Relaxed crystal structures

CsNa2BSe3 (Pmmn), relaxed in r2SCAN+rVV10:
{"group": "Pmmn", "origin": 2, "cell": {"a": 7.326, "b": 7.606, "c": 7.052}, "sites": [["Cs", "2a", 0.25, 0.25, 0.1044], ["Na", "4e", 0.25, 0.5295, 0.6253], ["B", "2b", 0.25, 0.75, 0.2278], ["Se", "2b", 0.25, 0.75, 0.9525], ["Se", "4f", 0.5201, 0.25, 0.6279]]}

CsNa2BO3 (Pmmn), relaxed in r2SCAN+rVV10:
{"group": "Pmmn", "origin": 2, "cell": {"a": 5.763, "b": 6.18, "c": 5.544}, "sites": [["Cs", "2a", 0.25, 0.25, 0.131], ["Na", "4e", 0.25, 0.5181, 0.6396], ["B", "2b", 0.25, 0.75, 0.2192], ["O", "2b", 0.25, 0.75, 0.9705], ["O", "4f", 0.5431, 0.25, 0.6491]]}

Cs3AlO3 (C2/m), relaxed in r2SCAN+rVV10:
{"group": "C2/m", "cell": {"a": 7.512, "b": 11.991, "c": 7.185, "beta": 106.21}, "sites": [["Cs", "4g", 0, 0.2647, 0], ["Cs", "4h", 0, 0.2062, 0.5], ["Cs", "4i", 0.6305, 0, 0.3393], ["Al", "4i", 0.1491, 0, 0.148], ["O", "8j", 0.2624, 0.1208, 0.2634], ["O", "4i", 0.1013, 0, 0.8832]]}

CsLiBe2O3 (Cm), relaxed in r2SCAN+rVV10:
{"group": "Cm", "cell": {"a": 4.881, "b": 8.247, "c": 5.608, "beta": 106.03}, "sites": [["Cs", "2a", 0.69, 0, 0.5], ["Li", "2a", -0.0299, 0, 0.0214], ["Be", "4b", -0.0716, 0.332, -0.0368], ["O", "2a", 0.2867, 0, -0.1035], ["O", "4b", 0.752, 0.1859, 1.0035]]}

CsNaBe2O3 (Cm), relaxed in r2SCAN+rVV10:
{"group": "Cm", "cell": {"a": 5.203, "b": 7.798, "c": 5.6, "beta": 109.89}, "sites": [["Cs", "2a", 0.66, 0, 0.5], ["Na", "2a", -0.0106, 0, 0.0802], ["Be", "4b", -0.1263, 0.3317, -0.0706], ["O", "2a", 0.2625, 0, -0.2121], ["O", "4b", 0.6771, 0.2194, 1.0138]]}

CsNaBe2O3 (Amm2), relaxed in r2SCAN+rVV10:
{"group": "Amm2", "cell": {"a": 5.417, "b": 8.807, "c": 5.258}, "sites": [["Cs", "2b", 0.5, 0, 0.66], ["Na", "2a", 0, 0, -0.0104], ["Be", "4d", 0, 0.3298, -0.0373], ["O", "2a", 0, 0, 0.4002], ["O", "4d", 0, 0.2126, 0.7472]]}

CsKBe2O3 (Fmm2), relaxed in r2SCAN:
{"group": "Fmm2", "cell": {"a": 5.406, "b": 8.149, "c": 10.372}, "sites": [["Cs", "4a", 0, 0, 0], ["K", "4a", 0, 0, 0.3156], ["Be", "8c", 0, 0.1672, 0.6714], ["O", "4a", 0, 0, 0.6002], ["O", "8b", 0.25, 0.25, 0.2061]]}

Cs2Be2O3 (Fmm2), relaxed in r2SCAN+rVV10:
{"group": "Fmm2", "cell": {"a": 5.357, "b": 8.718, "c": 11.979}, "sites": [["Cs", "4a", 0, 0, 0.028], ["Cs", "4a", 0, 0, 0.3128], ["Be", "8c", 0, 0.1667, 0.6629], ["O", "4a", 0, 0, 0.6217], ["O", "8b", 0.25, 0.25, 0.1823]]}

CsNaBe2O3 (P-1), relaxed in r2SCAN+rVV10:
{"group": "P-1", "cell": {"a": 4.341, "b": 4.819, "c": 10.804, "alpha": 92.58, "beta": 80.37, "gamma": 109.95}, "sites": [["Cs", "2i", 0.8399, 0.2271, 0.3812], ["Na", "2i", 0.9705, 0.2485, 0.0788], ["Be", "2i", 0.2535, 0.9076, 0.196], ["Be", "2i", 0.5805, 0.5753, 0.1968], ["O", "2i", 0.9414, 0.7471, 0.1358], ["O", "2i", 0.4295, 0.2419, 0.1765], ["O", "2i", 0.3745, 0.7357, 0.2846]]}

CsKBe2O3 (C2/m), relaxed in r2SCAN+rVV10:
{"group": "C2/m", "cell": {"a": 8.538, "b": 5.317, "c": 10.112, "beta": 94.46}, "sites": [["Cs", "4i", 0.1772, 0, 0.3873], ["K", "4i", 0.1607, 0, 0.0717], ["Be", "4i", 0.1683, 0, 0.7801], ["Be", "4i", 0.499, 0, 0.2146], ["O", "4i", 0.3297, 0, 0.7226], ["O", "8j", 0.0878, 0.2486, 0.8134]]}

CsRbBe2O3 (C2/m), relaxed in r2SCAN+rVV10:
{"group": "C2/m", "cell": {"a": 8.984, "b": 5.313, "c": 10.033, "beta": 92.04}, "sites": [["Cs", "4i", 0.1702, 0, 0.3949], ["Rb", "4i", 0.1649, 0, 0.075], ["Be", "4i", 0.1668, 0, 0.7684], ["Be", "4i", 0.4998, 0, 0.2273], ["O", "4i", 0.3322, 0, 0.7362], ["O", "8j", 0.0846, 0.2491, 0.7894]]}

Cs2Be2O3 (R-3m), relaxed in r2SCAN+rVV10:
{"group": "R-3m", "cell": {"a": 5.319, "c": 15.772}, "sites": [["Cs", "6c", 0, 0, 0.3954], ["Be", "6c", 0, 0, 0.1654], ["O", "9d", 0.5, 0, 0.5]]}

CsKBe2O3 (C2/m), relaxed in r2SCAN:
{"group": "C2/m", "cell": {"a": 8.483, "b": 5.312, "c": 11.292, "beta": 97.02}, "sites": [["Cs", "4i", 0.31, 0, 0.376], ["K", "4i", 0.2641, 0, 0.0895], ["Be", "4i", 0.6169, 0, 0.207], ["Be", "4i", 0.9493, 0, 0.2071], ["O", "4i", 0.7741, 0, 0.1513], ["O", "8j", 0.5378, 0.2499, 0.236]]}

CsKBe2O3 (Cm), relaxed in r2SCAN+rVV10:
{"group": "Cm", "cell": {"a": 9.035, "b": 5.293, "c": 9.977, "beta": 106.85}, "sites": [["Cs", "2a", 0.03, 0, 0.188], ["Cs", "2a", 0.4363, 0, 0.4021], ["K", "2a", 0.9396, 0, 0.865], ["K", "2a", 0.5611, 0, 0.7247], ["Be", "2a", 0.3063, 0, 0.01], ["Be", "2a", 0.6431, 0, 0.0211], ["Be", "2a", 0.8247, 0, 0.5686], ["Be", "2a", 0.1613, 0, 0.5799], ["O", "2a", 0.4835, 0, 0.0454], ["O", "2a", 1.0008, 0, 0.6029], ["O", "4b", 0.2182, 0.2509, -0.0019], ["O", "4b", 0.738, 0.2491, 0.5625]]}

Cs2Be2O3 (P6/mmm), relaxed in r2SCAN:
{"group": "P6/mmm", "cell": {"a": 10.798, "c": 4.278}, "sites": [["Cs", "6j", 0.3237, 0, 0], ["Be", "6m", 0.4149, 0.8298, 0.5], ["O", "3g", 0.5, 0, 0.5], ["O", "6m", 0.249, 0.498, 0.5]]}

CsKBe2O3 (C2/m), relaxed in r2SCAN+rVV10:
{"group": "C2/m", "cell": {"a": 8.593, "b": 5.308, "c": 20.581, "beta": 91.79}, "sites": [["Cs", "4i", 0.8779, 0, 0.1893], ["Cs", "4i", 0.2407, 0, 0.3002], ["K", "4i", 0.8493, 0, 0.0352], ["K", "4i", 0.2473, 0, 0.4532], ["Be", "4i", 0.1984, 0, 0.1072], ["Be", "4i", 0.5301, 0, 0.1046], ["Be", "4i", 0.5769, 0, 0.3891], ["Be", "4i", 0.9099, 0, 0.3895], ["O", "4i", 0.3669, 0, 0.1341], ["O", "4i", 0.7454, 0, 0.4171], ["O", "8j", 0.1132, 0.2483, 0.0914], ["O", "8j", 0.4922, 0.2501, 0.3747]]}

Cs3YO3 (C2/m), relaxed in r2SCAN:
{"group": "C2/m", "cell": {"a": 7.91, "b": 12.742, "c": 7.648, "beta": 100.84}, "sites": [["Cs", "4g", 0, 0.2633, 0], ["Cs", "4h", 0, 0.212, 0.5], ["Cs", "4i", 0.6442, 0, 0.3523], ["Y", "4i", 0.1717, 0, 0.1532], ["O", "8j", 0.2995, 0.1361, 0.2681], ["O", "4i", 0.1065, 0, 0.8618]]}

CsLi2YO3 (P63mc), relaxed in r2SCAN:
{"group": "P6_3mc", "cell": {"a": 3.487, "c": 19.383}, "sites": [["O", "2a", 0, 0, 0], ["Y", "2b", "1/3", "2/3", 0.0504], ["O", "2b", "1/3", "2/3", 0.6172], ["Li", "2a", 0, 0, 0.1663], ["Li", "2b", "1/3", "2/3", 0.7371], ["O", "2a", 0, 0, 0.2583], ["Cs", "2b", "1/3", "2/3", 0.3631]]}

Cs3BO3 (P63/m), relaxed in r2SCAN+rVV10:
{"group": "P6_3/m", "cell": {"a": 8.015, "c": 5.771}, "sites": [["Cs", "6h", 0.3636, 0.2695, 0.25], ["B", "2c", "1/3", "2/3", 0.25], ["O", "6h", 0.1658, 0.4864, 0.25]]}
